Relaxed structures from a DFT study of one Ir atom on free-standing graphene with a 21.8° tilt boundary of pentagons and heptagons

They can include metastable forms and reference structures, such as a clean host or a free molecule. Learned potentials proposed many of the starting structures, and made any amorphous part.

A slab (C96Ir, net moment 2 μB), relaxed in r2SCAN+rVV10:
97
Lattice="13.051 0 0 0 19.346 0 0 0 14" pbc="T T F"
C 2.319 8.561 5.802
C 8.845 8.562 5.807
C 0.967 8.949 5.804
C 7.49 8.95 5.83
C 3.171 9.668 5.794
C 4.557 9.668 5.848
C 9.696 9.668 5.789
C 11.083 9.667 5.824
C 0.967 10.387 5.802
C 7.491 10.388 5.828
C 2.32 10.773 5.798
C 8.844 10.774 5.807
C 0.454 6.588 5.922
C 4.219 7.148 5.931
C 10.743 7.148 5.889
C 2.804 7.291 5.887
C 9.329 7.291 5.876
C 6.505 7.957 5.895
C 13.033 7.955 5.858
C 5.111 8.283 5.893
C 11.635 8.282 5.854
C 5.113 11.055 5.882
C 11.637 11.055 5.857
C 6.505 11.381 5.885
C 13.031 11.379 5.856
C 2.806 12.044 5.871
C 9.33 12.046 5.876
C 4.219 12.188 5.908
C 10.744 12.189 5.894
C 0.455 12.754 5.914
C 6.981 12.755 5.941
C 1.849 13.079 5.93
C 8.374 13.082 5.948
C 6.063 5.509 6.046
C 12.586 5.51 5.979
C 4.679 5.803 6.027
C 11.201 5.799 5.961
C 1.849 6.257 5.95
C 8.371 6.256 5.962
C 6.978 6.585 5.961
C 4.679 13.537 5.983
C 11.203 13.539 5.967
C 6.064 13.831 6.006
C 12.588 13.83 5.979
C 2.324 14.402 6.019
C 8.848 14.408 6.037
C 3.743 14.604 6.042
C 10.268 14.608 6.043
C 12.118 3.111 6.15
C 1.391 3.861 6.147
C 6.527 4.155 6.143
C 13.045 4.163 6.069
C 3.742 4.733 6.111
C 10.263 4.73 6.055
C 2.323 4.935 6.068
C 8.841 4.934 6.062
C 0.002 15.181 6.065
C 6.528 15.185 6.094
C 1.387 15.471 6.087
C 7.913 15.48 6.119
C 4.217 15.93 6.143
C 5.609 3.083 6.244
C 4.216 3.413 6.241
C 10.731 3.412 6.178
C 7.91 3.86 6.156
C 10.741 15.936 6.153
C 5.61 16.258 6.17
C 12.135 16.256 6.16
C 1.85 16.815 6.185
C 8.373 16.826 6.232
C 3.26 16.96 6.226
C 0.957 17.947 6.25
C 7.475 1.378 6.338
C 6.079 1.711 6.324
C 12.595 1.737 6.29
C 1.86 2.542 6.322
C 8.37 2.512 6.285
C 9.787 16.967 6.272
C 6.084 17.634 6.264
C 12.608 17.624 6.268
C 7.482 17.962 6.292
C 3.749 18.23 6.346
C 5.098 18.617 6.35
C 1.515 19.309 6.336
C 8.028 -0.002 6.397
C 5.089 0.722 6.391
C 3.744 1.102 6.422
C 0.948 1.367 6.43
C 3.259 2.383 6.354
C 9.782 2.367 6.37
C 10.275 18.234 6.441
C 11.623 18.6 6.429
C 2.897 19.332 6.394
C 9.42 0.003 6.538
C 11.648 0.706 6.638
C 10.252 1.111 6.615
Ir 12.899 1.262 8.211

A slab (C96Ir, net moment 3 μB), relaxed in r2SCAN+rVV10:
97
Lattice="13.051 0 0 0 19.346 0 0 0 14" pbc="T T F"
C 2.317 8.57 5.928
C 8.843 8.569 5.928
C 0.965 8.956 5.933
C 7.49 8.956 5.93
C 3.168 9.673 5.92
C 4.556 9.673 5.935
C 9.695 9.673 5.922
C 11.081 9.673 5.94
C 0.965 10.391 5.93
C 7.49 10.391 5.926
C 2.317 10.776 5.923
C 8.843 10.778 5.923
C 5.11 11.056 5.945
C 6.503 11.382 5.945
C 2.803 12.047 5.947
C 5.603 3.088 6.047
C 4.212 3.415 6.043
C 7.904 3.87 6.048
C 6.521 4.164 6.029
C 3.739 4.742 6.018
C 10.266 4.738 6.043
C 2.322 4.944 6.019
C 8.842 4.939 6.028
C 6.059 5.517 6
C 12.586 5.519 6.018
C 4.676 5.811 5.993
C 11.203 5.81 6.011
C 1.847 6.267 5.987
C 8.37 6.264 5.987
C 0.452 6.593 5.985
C 6.977 6.592 5.978
C 4.216 7.158 5.966
C 10.743 7.156 5.975
C 2.803 7.3 5.958
C 9.328 7.299 5.961
C 6.503 7.964 5.952
C 13.029 7.964 5.959
C 5.11 8.291 5.951
C 11.636 8.289 5.958
C 11.636 11.057 5.952
C 13.029 11.382 5.951
C 9.328 12.048 5.951
C 4.216 12.189 5.956
C 10.743 12.191 5.964
C 0.452 12.753 5.973
C 6.977 12.755 5.966
C 1.847 13.08 5.974
C 8.37 13.082 5.974
C 4.676 13.536 5.98
C 11.203 13.537 5.997
C 6.059 13.83 5.987
C 12.586 13.828 6.004
C 2.322 14.403 6.005
C 8.842 14.408 6.014
C 3.739 14.605 6.003
C 10.266 14.609 6.029
C 0.001 15.18 6.042
C 6.521 15.183 6.016
C 1.385 15.476 6.038
C 7.904 15.477 6.034
C 4.212 15.931 6.03
C 5.603 16.258 6.035
C 1.503 0 6.104
C 2.886 0 6.088
C 8.005 0 6.107
C 5.088 0.725 6.074
C 3.741 1.107 6.08
C 0.95 1.393 6.107
C 7.467 1.383 6.089
C 6.074 1.714 6.067
C 3.256 2.382 6.065
C 9.771 2.392 6.141
C 1.849 2.529 6.073
C 8.362 2.522 6.093
C 12.139 3.09 6.107
C 10.734 3.415 6.102
C 1.385 3.871 6.052
C 0.001 4.167 6.056
C 10.734 15.932 6.088
C 12.139 16.257 6.095
C 1.849 16.818 6.062
C 8.362 16.825 6.082
C 3.256 16.965 6.055
C 9.771 16.955 6.13
C 6.074 17.633 6.059
C 12.631 17.61 6.144
C 0.95 17.954 6.101
C 7.467 17.964 6.083
C 3.741 18.239 6.075
C 5.088 18.622 6.071
C 9.401 0 6.155
C 10.251 1.112 6.206
C 12.631 1.737 6.152
C 10.251 18.235 6.2
C 11.633 18.618 6.25
C 11.633 0.729 6.254
Ir 10.938 19.341 8.08

A slab (C96Ir, net moment 2 μB), relaxed in r2SCAN+rVV10:
97
Lattice="13.051 0 0 0 19.346 0 0 0 14" pbc="T T F"
C 2.318 8.582 5.796
C 8.842 8.581 5.805
C 0.965 8.967 5.802
C 7.49 8.967 5.826
C 3.17 9.687 5.797
C 4.556 9.687 5.849
C 9.694 9.687 5.792
C 11.081 9.688 5.826
C 0.965 10.406 5.809
C 7.488 10.405 5.835
C 2.317 10.793 5.81
C 8.843 10.793 5.815
C 1.847 6.276 5.918
C 8.373 6.273 5.935
C 0.453 6.601 5.903
C 6.979 6.599 5.93
C 4.218 7.167 5.899
C 10.743 7.165 5.885
C 2.804 7.311 5.863
C 9.329 7.309 5.866
C 6.503 7.973 5.879
C 13.03 7.975 5.85
C 5.111 8.3 5.877
C 11.636 8.3 5.853
C 5.109 11.072 5.898
C 11.633 11.073 5.86
C 6.503 11.398 5.902
C 13.031 11.399 5.865
C 2.802 12.064 5.896
C 9.327 12.063 5.886
C 4.217 12.206 5.939
C 10.741 12.206 5.898
C 0.452 12.767 5.931
C 0 4.173 6.049
C 10.266 4.746 6.026
C 3.742 4.75 6.027
C 8.847 4.947 6.021
C 2.322 4.952 6.005
C 6.062 5.523 5.992
C 12.587 5.525 5.965
C 4.678 5.818 5.97
C 11.201 5.816 5.952
C 6.976 12.77 5.97
C 1.847 13.097 5.96
C 8.37 13.098 5.972
C 4.678 13.551 6.036
C 11.199 13.555 5.97
C 12.584 13.844 5.988
C 12.133 3.098 6.144
C 4.216 3.425 6.128
C 10.739 3.419 6.135
C 1.385 3.883 6.071
C 7.911 3.874 6.102
C 6.526 4.169 6.079
C 6.061 13.846 6.054
C 2.321 14.419 6.076
C 8.839 14.421 6.071
C 3.74 14.621 6.119
C 10.261 14.624 6.064
C 6.526 15.2 6.149
C 13.043 15.191 6.076
C 0.955 1.408 6.238
C 3.259 2.395 6.212
C 1.848 2.54 6.171
C 8.372 2.528 6.216
C 5.609 3.096 6.155
C 1.389 15.494 6.153
C 7.909 15.495 6.162
C 4.214 15.942 6.244
C 10.729 15.943 6.184
C 12.116 16.244 6.154
C 5.608 16.272 6.247
C 1.513 0.045 6.328
C 5.096 0.738 6.34
C 3.747 1.125 6.335
C 7.48 1.392 6.28
C 6.083 1.721 6.252
C 12.607 1.731 6.255
C 9.785 2.387 6.256
C 1.858 16.813 6.323
C 8.368 16.843 6.287
C 6.077 17.644 6.323
C 12.594 17.618 6.289
C 7.473 17.977 6.336
C 2.896 0.023 6.386
C 8.026 0.011 6.39
C 11.621 0.755 6.418
C 10.273 1.121 6.428
C 3.257 16.972 6.354
C 9.78 16.988 6.373
C 0.946 17.989 6.427
C 3.742 18.253 6.418
C 5.087 18.633 6.386
C 9.418 0.006 6.53
C 10.25 18.245 6.612
C 11.646 18.65 6.632
Ir 12.897 18.1 8.208

A slab (C96Ir, net moment 2 μB), relaxed in r2SCAN+rVV10:
97
Lattice="13.051 0 0 0 19.346 0 0 0 14" pbc="T T F"
Ir 13.049 19.214 5.452
C 0.752 17.353 5.981
C 11.606 18.046 6.015
C 12.459 16.97 6.225
C 11.796 1.128 6.361
C 10.299 18.124 6.507
C 1.475 0.485 6.577
C 1.77 16.591 6.62
C 10.399 1.162 6.696
C 3.639 18.26 6.733
C 9.549 19.342 6.68
C 2.817 0.115 6.77
C 3.181 16.927 6.779
C 12.663 2.072 6.927
C 12.022 15.872 6.907
C 8.136 0.005 7.002
C 1.018 1.772 6.97
C 9.76 16.893 6.964
C 5.014 18.628 6.955
C 5.073 0.731 7.135
C 3.72 1.166 7.11
C 1.341 15.309 7.125
C 4.154 15.935 7.15
C 6.047 17.654 7.107
C 7.483 17.975 7.114
C 7.545 1.371 7.232
C 9.865 2.389 7.187
C 10.643 15.783 7.183
C 5.565 16.273 7.245
C 8.357 16.812 7.212
C 6.11 1.685 7.333
C 13.011 14.96 7.273
C 3.3 2.457 7.388
C 8.442 2.512 7.365
C 1.917 2.748 7.38
C 12.165 3.282 7.408
C 3.706 14.601 7.449
C 10.757 3.479 7.464
C 2.295 14.333 7.494
C 6.482 15.205 7.513
C 7.874 15.482 7.506
C 5.657 3.075 7.58
C 4.268 3.438 7.652
C 7.966 3.857 7.655
C 1.431 4.023 7.714
C 6.575 4.145 7.743
C 0.039 4.297 7.745
C 4.647 13.555 7.731
C 6.029 13.849 7.737
C 8.784 14.394 7.746
C 10.193 14.548 7.658
C 10.282 4.764 7.805
C 8.867 4.948 7.843
C 12.554 13.721 7.751
C 3.79 4.762 7.913
C 1.831 13.052 7.888
C 11.156 13.497 7.879
C 2.371 5.024 7.975
C 6.101 5.503 7.956
C 12.609 5.592 8.03
C 4.718 5.816 8.049
C 11.212 5.837 8.032
C 4.201 12.214 8.001
C 0.439 12.703 8.003
C 6.938 12.775 7.981
C 8.326 13.087 8.006
C 8.39 6.266 8.065
C 7 6.587 8.086
C 5.096 11.082 8.14
C 6.482 11.401 8.141
C 2.795 12.056 8.124
C 1.881 6.317 8.229
C 0.478 6.641 8.248
C 4.247 7.166 8.237
C 10.747 7.17 8.223
C 9.331 7.306 8.241
C 6.515 7.964 8.209
C 5.123 8.303 8.246
C 9.288 12.061 8.217
C 10.707 12.185 8.164
C 11.639 8.307 8.34
C 7.482 8.96 8.326
C 4.56 9.696 8.311
C 7.465 10.407 8.319
C 11.618 11.058 8.291
C 13.02 11.366 8.271
C 2.839 7.331 8.375
C 13.043 7.996 8.389
C 8.836 8.573 8.389
C 9.676 9.686 8.444
C 11.064 9.683 8.391
C 2.325 10.808 8.428
C 8.814 10.793 8.386
C 2.345 8.592 8.548
C 0.984 8.974 8.528
C 3.185 9.704 8.492
C 0.974 10.405 8.461

A slab (C96Ir, net moment 3 μB), relaxed in r2SCAN+rVV10:
97
Lattice="13.051 0 0 0 19.346 0 0 0 14" pbc="T T F"
Ir 0.786 18.783 5.431
C 1.598 0.426 6.84
C 0.817 17.536 6.864
C 2.903 0.1 7.178
C 3.71 18.251 7.174
C 11.669 0.724 7.337
C 1.828 16.652 7.277
C 3.242 16.936 7.273
C 11.641 18.584 7.321
C 0.999 1.609 7.36
C 12.629 1.785 7.444
C 12.551 17.474 7.367
C 10.3 1.106 7.464
C 10.276 18.224 7.469
C 5.059 18.62 7.453
C 9.435 19.343 7.504
C 5.092 0.714 7.645
C 3.752 1.139 7.575
C 4.193 15.933 7.615
C 6.058 17.634 7.631
C 8.045 0.002 7.656
C 9.807 2.371 7.687
C 1.883 2.643 7.737
C 12.143 3.12 7.738
C 1.373 15.392 7.735
C 12.086 16.175 7.729
C 5.59 16.26 7.708
C 9.773 16.963 7.7
C 7.46 17.966 7.711
C 7.49 1.378 7.773
C 6.088 1.696 7.827
C 3.283 2.42 7.774
C 8.391 2.511 7.826
C 10.748 3.424 7.821
C 8.356 16.829 7.791
C 2.316 14.364 7.946
C 3.73 14.606 7.874
C 13.031 15.123 7.858
C 6.507 15.191 7.915
C 7.893 15.483 7.938
C 10.699 15.901 7.853
C 5.625 3.074 7.986
C 4.235 3.422 8.003
C 1.403 3.939 7.983
C 7.93 3.856 8.011
C 0.01 4.194 7.954
C 10.276 4.736 8.042
C 6.544 4.147 8.093
C 8.856 4.934 8.104
C 12.592 5.53 8.147
C 4.665 13.547 8.071
C 6.05 13.836 8.061
C 12.572 13.803 8.102
C 8.819 14.403 8.079
C 10.237 14.593 8.059
C 3.758 4.746 8.175
C 2.34 4.977 8.18
C 6.077 5.503 8.229
C 11.207 5.811 8.169
C 0.446 12.738 8.241
C 6.963 12.761 8.219
C 1.843 13.064 8.194
C 8.355 13.084 8.224
C 11.183 13.527 8.173
C 4.693 5.807 8.281
C 1.858 6.285 8.331
C 8.382 6.256 8.261
C 0.459 6.6 8.314
C 6.988 6.582 8.302
C 10.746 7.154 8.314
C 6.497 11.388 8.335
C 2.802 12.045 8.341
C 9.315 12.049 8.35
C 4.212 12.201 8.264
C 10.73 12.188 8.315
C 4.229 7.156 8.395
C 9.332 7.296 8.358
C 6.509 7.957 8.387
C 13.033 7.967 8.417
C 5.118 8.289 8.414
C 11.638 8.289 8.387
C 11.078 9.674 8.437
C 7.481 10.392 8.44
C 5.106 11.067 8.35
C 11.629 11.054 8.381
C 13.026 11.377 8.383
C 2.815 7.309 8.454
C 8.844 8.565 8.47
C 0.97 8.957 8.534
C 7.489 8.953 8.452
C 4.559 9.68 8.458
C 9.691 9.674 8.49
C 0.966 10.393 8.51
C 2.321 10.784 8.521
C 8.836 10.78 8.463
C 2.326 8.574 8.569
C 3.175 9.681 8.563

A slab (C96Ir, net moment 3 μB), relaxed in r2SCAN+rVV10:
97
Lattice="13.051 0 0 0 19.346 0 0 0 14" pbc="T T F"
C 0.969 17.413 5.799
C 12.677 17.18 5.879
C 1.916 16.6 6.5
C 12.122 16.077 6.628
C 1.427 15.306 6.835
C 0.015 15.027 6.879
C 3.263 16.939 6.888
C 10.744 15.899 7.024
C 4.229 15.922 7.106
C 2.352 14.317 7.201
C 3.767 14.582 7.234
C 5.615 16.269 7.248
C 9.842 17.003 7.236
C 3.66 18.241 7.169
C 12.6 13.75 7.264
C 10.275 14.596 7.27
C 7.933 15.5 7.329
C 8.401 16.855 7.294
C 6.064 17.652 7.293
C 5.027 18.626 7.315
C 2.8 0.024 7.445
C 11.209 13.508 7.372
C 8.856 14.413 7.405
C 6.544 15.201 7.352
C 7.472 17.98 7.376
C 8.036 0.008 7.536
C 5.039 0.717 7.53
C 0.469 12.711 7.528
C 1.867 13.037 7.5
C 4.699 13.539 7.469
C 6.082 13.844 7.475
C 10.342 18.262 7.511
C 9.433 0.002 7.624
C 3.684 1.11 7.604
C 10.749 12.191 7.636
C 6.991 12.773 7.629
C 8.384 13.098 7.583
C 1.429 0.163 7.716
C 7.453 1.387 7.658
C 6.045 1.701 7.666
C 2.824 12.042 7.749
C 9.336 12.061 7.717
C 4.235 12.201 7.687
Ir 0.314 17.882 7.723
C 10.231 1.14 7.813
C 3.232 2.395 7.822
C 8.333 2.535 7.798
C 5.585 3.086 7.811
C 5.123 11.077 7.834
C 11.642 11.062 7.791
C 6.514 11.407 7.794
C 13.041 11.377 7.783
C 11.687 18.764 7.782
C 11.593 0.81 7.87
C 0.929 1.504 7.877
C 12.585 1.802 7.942
C 9.744 2.402 7.873
C 1.836 2.603 7.908
C 4.196 3.421 7.884
C 7.882 3.884 7.877
C 6.501 4.171 7.883
C 7.492 10.418 7.933
C 8.849 10.805 7.913
C 12.108 3.148 7.99
C 10.707 3.447 7.967
C 1.374 3.931 8.006
C 13.036 4.216 8.03
C 3.731 4.756 7.994
C 10.244 4.766 7.995
C 2.317 4.986 8.042
C 8.822 4.961 7.962
C 6.047 5.53 7.966
C 4.668 5.827 8.014
C 11.188 5.841 8.041
C 8.358 6.287 8.009
C 6.966 6.611 8.003
C 10.734 7.185 8.043
C 6.499 7.986 8.018
C 5.112 8.311 8.033
C 11.636 8.317 8.03
C 7.486 8.986 8.026
C 4.564 9.7 8.014
C 9.695 9.702 8.008
C 11.082 9.697 7.96
C 0.977 10.411 8.009
C 2.333 10.801 8.009
C 12.574 5.56 8.061
C 1.844 6.306 8.11
C 0.448 6.631 8.101
C 4.215 7.178 8.075
C 2.806 7.333 8.149
C 9.319 7.327 8.051
C 13.028 7.998 8.092
C 8.839 8.599 8.066
C 0.973 8.988 8.138
C 3.182 9.704 8.127
C 2.326 8.604 8.201

A slab (C96Ir, net moment 3 μB), relaxed in r2SCAN+rVV10:
97
Lattice="13.051 0 0 0 19.346 0 0 0 14" pbc="T T F"
Ir 0.111 18.785 5.513
C 12.687 16.854 5.69
C 0.971 17.105 5.74
C 1.476 0.426 6.509
C 12.101 15.916 6.544
C 1.943 16.457 6.454
C 11.627 18.875 6.627
C 2.825 0.091 6.763
C 3.275 16.894 6.757
C 3.665 18.246 6.753
C 10.325 18.283 6.796
C 11.593 0.909 6.948
C 1.427 15.222 6.934
C 10.72 15.827 6.918
C 9.832 16.97 6.908
C 0.954 1.673 7.014
C 0.014 14.957 6.992
C 5.027 18.63 7.049
C 9.436 0.03 7.075
C 12.593 1.909 7.14
C 8.043 0.013 7.245
C 5.044 0.724 7.243
C 3.694 1.144 7.153
C 10.229 1.19 7.167
C 4.222 15.912 7.164
C 8.407 16.841 7.169
C 6.057 17.648 7.185
C 7.474 17.975 7.212
C 5.611 16.262 7.273
C 3.248 2.435 7.399
C 1.852 2.692 7.384
C 2.348 14.289 7.422
C 3.758 14.58 7.434
C 10.262 14.574 7.382
C 7.934 15.493 7.389
C 7.46 1.39 7.459
C 6.049 1.701 7.482
C 9.752 2.423 7.497
C 12.112 3.198 7.52
C 12.594 13.728 7.506
C 8.848 14.406 7.548
C 6.541 15.204 7.471
C 8.341 2.539 7.613
C 11.2 13.5 7.605
C 5.594 3.085 7.685
C 4.204 3.432 7.684
C 10.711 3.47 7.652
C 1.381 3.982 7.7
C 13.042 4.25 7.743
C 4.692 13.55 7.728
C 6.078 13.852 7.694
C 7.891 3.881 7.829
C 0.464 12.709 7.848
C 1.863 13.033 7.823
C 8.378 13.102 7.831
C 6.508 4.163 7.866
C 3.737 4.759 7.911
C 10.247 4.768 7.91
C 2.323 5.007 7.933
C 10.741 12.194 7.932
C 6.986 12.782 7.889
C 8.825 4.957 7.969
C 6.053 5.522 8.031
C 12.576 5.572 7.993
C 11.188 5.842 8.044
C 9.327 12.067 8.018
C 4.23 12.213 8.004
C 4.672 5.821 8.067
C 8.361 6.278 8.137
C 5.118 11.085 8.135
C 11.636 11.065 8.105
C 6.51 11.414 8.086
C 13.036 11.376 8.121
C 2.82 12.049 8.111
C 1.848 6.31 8.159
C 0.45 6.632 8.168
C 6.969 6.6 8.151
C 4.217 7.171 8.227
C 10.732 7.18 8.196
C 9.317 7.32 8.249
C 6.5 7.979 8.237
C 11.633 8.315 8.249
C 7.487 10.422 8.244
C 8.842 10.81 8.246
C 2.808 7.328 8.319
C 13.029 7.996 8.291
C 5.111 8.306 8.255
C 7.482 8.98 8.31
C 4.562 9.7 8.309
C 9.689 9.702 8.33
C 11.074 9.696 8.257
C 8.836 8.592 8.352
C 0.972 8.98 8.434
C 0.975 10.413 8.369
C 2.332 10.806 8.393
C 2.327 8.593 8.487
C 3.183 9.701 8.468

A slab (C96Ir, net moment 2 μB), relaxed in r2SCAN+rVV10:
97
Lattice="13.051 0 0 0 19.346 0 0 0 14" pbc="T T F"
Ir 12.896 18.079 5.807
C 10.25 18.234 7.404
C 11.645 18.639 7.38
C 9.417 19.341 7.477
C 2.895 0.013 7.625
C 8.026 0 7.616
C 11.621 0.745 7.582
C 10.272 1.111 7.569
C 0.945 17.979 7.589
C 3.741 18.243 7.601
C 5.087 18.623 7.629
C 1.512 0.036 7.679
C 5.095 0.728 7.663
C 3.747 1.115 7.666
C 7.479 1.383 7.715
C 6.082 1.711 7.742
C 12.606 1.722 7.737
C 9.784 2.378 7.73
C 1.857 16.803 7.699
C 8.367 16.834 7.735
C 3.256 16.963 7.67
C 9.779 16.979 7.65
C 6.077 17.635 7.696
C 12.593 17.609 7.729
C 7.472 17.967 7.68
C 0.954 1.398 7.758
C 3.258 2.386 7.777
C 1.847 2.531 7.817
C 8.371 2.519 7.77
C 5.608 3.088 7.828
C 12.132 3.089 7.839
C 10.739 3.41 7.844
C 4.213 15.933 7.781
C 10.728 15.934 7.842
C 5.607 16.263 7.776
C 4.215 3.416 7.853
C 1.385 3.875 7.907
C 7.911 3.866 7.875
C 0 4.165 7.928
C 6.526 4.161 7.899
C 3.741 4.742 7.948
C 10.266 4.738 7.947
C 2.32 14.411 7.948
C 3.739 14.613 7.905
C 6.525 15.191 7.874
C 13.042 15.182 7.949
C 1.388 15.485 7.872
C 7.908 15.486 7.862
C 12.115 16.235 7.87
C 2.321 4.944 7.969
C 8.846 4.938 7.952
C 6.061 5.515 7.981
C 12.586 5.516 8.008
C 4.677 5.809 8.004
C 11.201 5.807 8.02
C 8.372 6.264 8.036
C 6.978 6.591 8.042
C 6.976 12.761 8.044
C 8.369 13.089 8.045
C 4.677 13.542 7.983
C 6.06 13.837 7.965
C 12.583 13.835 8.033
C 8.838 14.412 7.952
C 10.26 14.615 7.961
C 1.846 6.268 8.054
C 0.453 6.592 8.07
C 4.217 7.158 8.075
C 10.742 7.157 8.089
C 2.804 7.302 8.11
C 9.328 7.3 8.105
C 6.503 7.965 8.098
C 13.029 7.966 8.128
C 5.11 8.291 8.103
C 11.635 8.291 8.127
C 4.555 9.678 8.139
C 5.109 11.062 8.102
C 11.633 11.063 8.141
C 6.503 11.389 8.101
C 13.03 11.39 8.14
C 2.801 12.055 8.114
C 9.326 12.054 8.123
C 4.217 12.197 8.071
C 10.741 12.197 8.114
C 0.452 12.758 8.085
C 1.846 13.088 8.059
C 11.199 13.546 8.05
C 2.317 8.572 8.181
C 8.842 8.571 8.171
C 0.964 8.958 8.18
C 7.489 8.958 8.154
C 3.169 9.678 8.189
C 9.693 9.678 8.193
C 11.08 9.678 8.163
C 0.964 10.397 8.185
C 7.487 10.396 8.158
C 2.317 10.784 8.187
C 8.842 10.783 8.181

A slab (C96), relaxed in r2SCAN+rVV10:
96
Lattice="13.051 0 0 0 19.346 0 0 0 14" pbc="T T F"
C 3.74 4.735 6.944
C 10.266 4.735 6.941
C 2.318 4.937 6.937
C 8.843 4.937 6.935
C 6.059 5.514 6.927
C 12.585 5.514 6.925
C 4.676 5.807 6.92
C 11.202 5.807 6.917
C 1.845 6.262 6.904
C 8.371 6.262 6.905
C 0.452 6.59 6.903
C 6.977 6.59 6.905
C 4.217 7.155 6.898
C 10.742 7.155 6.897
C 2.802 7.298 6.886
C 9.328 7.298 6.886
C 6.503 7.963 6.896
C 13.028 7.963 6.893
C 5.11 8.289 6.9
C 11.635 8.289 6.897
C 2.317 8.569 6.872
C 8.843 8.569 6.876
C 0.963 8.956 6.883
C 7.489 8.956 6.887
C 3.169 9.674 6.886
C 4.555 9.674 6.905
C 9.694 9.674 6.888
C 11.081 9.674 6.904
C 0.963 10.392 6.906
C 7.489 10.392 6.91
C 2.317 10.778 6.909
C 8.843 10.778 6.912
C 5.11 11.059 6.941
C 11.635 11.059 6.938
C 6.503 11.384 6.947
C 13.028 11.384 6.943
C 0.948 1.385 7.047
C 7.474 1.385 7.045
C 6.08 1.711 7.042
C 12.606 1.711 7.04
C 3.255 2.375 7.03
C 9.781 2.375 7.024
C 1.841 2.518 7.016
C 8.367 2.518 7.012
C 5.606 3.083 6.997
C 12.132 3.083 6.994
C 4.212 3.411 6.988
C 10.738 3.411 6.983
C 1.382 3.866 6.969
C 7.907 3.866 6.967
C 6.524 4.159 6.96
C 13.049 4.159 6.959
C 2.803 12.049 6.959
C 9.328 12.049 6.957
C 4.217 12.192 6.971
C 10.742 12.192 6.967
C 0.452 12.757 6.985
C 6.977 12.757 6.987
C 1.845 13.084 6.996
C 8.371 13.084 6.995
C 4.676 13.54 7.015
C 11.202 13.54 7.008
C 6.059 13.832 7.022
C 12.585 13.832 7.018
C 2.318 14.409 7.04
C 8.843 14.409 7.035
C 3.74 14.611 7.048
C 10.266 14.611 7.04
C 1.502 0.001 7.088
C 2.889 0.001 7.113
C 8.028 0.001 7.083
C 9.415 0.001 7.105
C 5.094 0.719 7.087
C 11.62 0.719 7.081
C 3.741 1.105 7.086
C 10.266 1.105 7.079
C 6.524 15.187 7.057
C 13.049 15.187 7.054
C 1.382 15.48 7.064
C 7.907 15.48 7.061
C 4.212 15.936 7.084
C 10.738 15.936 7.075
C 5.606 16.263 7.084
C 12.132 16.263 7.077
C 1.841 16.828 7.091
C 8.367 16.828 7.085
C 3.255 16.972 7.108
C 9.781 16.972 7.098
C 6.08 17.636 7.096
C 12.606 17.636 7.091
C 0.948 17.962 7.09
C 7.474 17.962 7.087
C 3.741 18.242 7.128
C 10.266 18.242 7.119
C 5.094 18.629 7.113
C 11.62 18.629 7.106
